Relaxed crystal structures

LiBa2Ag3Bi4 (P-4m2), relaxed in r2SCAN:
{"group": "P-4m2", "cell": {"a": 4.896, "c": 12.221}, "sites": [["Li", "1a", 0, 0, 0], ["Ba", "2g", 0, 0.5, 0.24], ["Ag", "1b", 0.5, 0.5, 0], ["Ag", "2g", 0, 0.5, 0.6398], ["Bi", "1c", 0.5, 0.5, 0.5], ["Bi", "1d", 0, 0, 0.5], ["Bi", "2g", 0, 0.5, 0.8696]]}

BaAu2Bi2 (P21/m), relaxed in r2SCAN:
{"group": "P2_1/m", "cell": {"a": 5.105, "b": 4.88, "c": 11.616, "beta": 91.64}, "sites": [["Ba", "2e", 0.2225, 0.25, 0.2434], ["Au", "2e", 0.2474, 0.25, 0.6386], ["Au", "2e", 0.8321, 0.25, 0.0027], ["Bi", "2e", 0.3225, 0.25, 0.8788], ["Bi", "2e", 0.7457, 0.25, 0.5018]]}

CsBaBi2 (P4/mmm), relaxed in r2SCAN:
{"group": "P4/mmm", "cell": {"a": 4.758, "c": 8.063}, "sites": [["Cs", "1a", 0, 0, 0], ["Ba", "1b", 0, 0, 0.5], ["Bi", "2h", 0.5, 0.5, 0.3156]]}

CsBaBi2 (C2/m), relaxed in r2SCAN:
{"group": "C2/m", "cell": {"a": 12.633, "b": 5.498, "c": 10.881, "beta": 94.01}, "sites": [["Cs", "4i", 0.1583, 0, 0.4055], ["Ba", "4i", 0.1159, 0, 0.8673], ["Bi", "4i", 0.4171, 0, 0.8888], ["Bi", "4i", 0.4594, 0, 0.3481]]}

CsBaBi2 (Pmmm), relaxed in r2SCAN:
{"group": "Pmmm", "cell": {"a": 4.566, "b": 4.947, "c": 8.049}, "sites": [["Cs", "1a", 0, 0, 0], ["Ba", "1c", 0, 0, 0.5], ["Bi", "2t", 0.5, 0.5, 0.3155]]}

LiBa2Ag3Bi4 (P4mm), relaxed in r2SCAN:
{"group": "P4mm", "cell": {"a": 4.896, "c": 12.101}, "sites": [["Li", "1b", 0.5, 0.5, 0.36], ["Ba", "1a", 0, 0, 0.2258], ["Ba", "1b", 0.5, 0.5, 0.7509], ["Ag", "2c", 0.5, 0, -0.0059], ["Ag", "1a", 0, 0, 0.6317], ["Bi", "2c", 0.5, 0, 0.491], ["Bi", "1a", 0, 0, 0.8617], ["Bi", "1b", 0.5, 0.5, 0.1302]]}

LiBa2Ag3Bi4 (P-4m2), relaxed in PBEsol:
{"group": "P-4m2", "cell": {"a": 4.837, "c": 12.031}, "sites": [["Li", "1a", 0, 0, 0], ["Ba", "2g", 0, 0.5, 0.2402], ["Ag", "1b", 0.5, 0.5, 0], ["Ag", "2g", 0, 0.5, 0.6396], ["Bi", "1c", 0.5, 0.5, 0.5], ["Bi", "1d", 0, 0, 0.5], ["Bi", "2g", 0, 0.5, 0.8702]]}
